Relaxed crystal structures

FeS2O6 (P-1), relaxed in r2SCAN+U:
{"group": "P-1", "cell": {"a": 6.4, "b": 6.517, "c": 6.79, "alpha": 94.1, "beta": 113.14, "gamma": 90.17}, "sites": [["Fe", "2i", 0.1126, 0.3531, 0.2089], ["S", "2i", 0.0712, 0.8602, 0.2977], ["S", "2i", 0.3385, 0.6282, 0.6704], ["O", "2i", 0.0383, 0.6727, 0.144], ["O", "2i", 0.1678, 0.0292, 0.2264], ["O", "2i", 0.2036, 0.7051, 0.7891], ["O", "2i", 0.2457, 0.4326, 0.5461], ["O", "2i", 0.3372, 0.7906, 0.5126], ["O", "2i", 0.4228, 0.3817, 0.1864]]}

Ba8Fe8O21 (P1), relaxed in r2SCAN+U:
{"group": "P1", "cell": {"a": 5.707, "b": 5.734, "c": 18.925, "alpha": 81.76, "beta": 88.41, "gamma": 60.37}, "sites": [["Ba", "1a", 0, 0, 0], ["Ba", "1a", 0.074, 0.7769, 0.3661], ["Ba", "1a", 0.2241, 0.5121, 0.7516], ["Ba", "1a", 0.364, 0.2564, 0.1219], ["Ba", "1a", 0.4434, 0.0304, 0.4864], ["Ba", "1a", 0.63, 0.746, 0.8756], ["Ba", "1a", 0.7192, 0.5178, 0.2439], ["Ba", "1a", 0.802, 0.2911, 0.6109], ["Fe", "1a", 0.0641, 0.8435, 0.1882], ["Fe", "1a", 0.1646, 0.6377, 0.549], ["Fe", "1a", 0.3068, 0.3841, 0.9384], ["Fe", "1a", 0.3887, 0.147, 0.3089], ["Fe", "1a", 0.3977, 0.9611, 0.6748], ["Fe", "1a", 0.6568, 0.6759, 0.05], ["Fe", "1a", 0.7414, 0.4169, 0.4187], ["Fe", "1a", 0.9646, 0.1058, 0.8286], ["O", "1a", 0.0834, 0.2618, 0.3733], ["O", "1a", 0.1109, 0.0719, 0.7375], ["O", "1a", 0.1228, 0.266, 0.8726], ["O", "1a", 0.1227, 0.7501, 0.8768], ["O", "1a", 0.2076, 0.0157, 0.2357], ["O", "1a", 0.2289, 0.4953, 0.2463], ["O", "1a", 0.3183, 0.2941, 0.6183], ["O", "1a", 0.3203, 0.7585, 0.6186], ["O", "1a", 0.3578, 0.7586, 0.1207], ["O", "1a", 0.4706, 0.516, 0.4906], ["O", "1a", 0.5014, 0.0133, 0.9921], ["O", "1a", 0.5116, 0.4961, 0.9994], ["O", "1a", 0.5844, 0.7715, 0.3628], ["O", "1a", 0.5882, 0.258, 0.3673], ["O", "1a", 0.6115, 0.272, 0.8559], ["O", "1a", 0.7167, 0.7761, 0.7245], ["O", "1a", 0.7467, 0.0209, 0.233], ["O", "1a", 0.8709, 0.7646, 0.1212], ["O", "1a", 0.958, 0.5345, 0.5064], ["O", "1a", 0.958, 0.9852, 0.5085], ["O", "1a", 0.9953, 0.4882, 0.005]]}
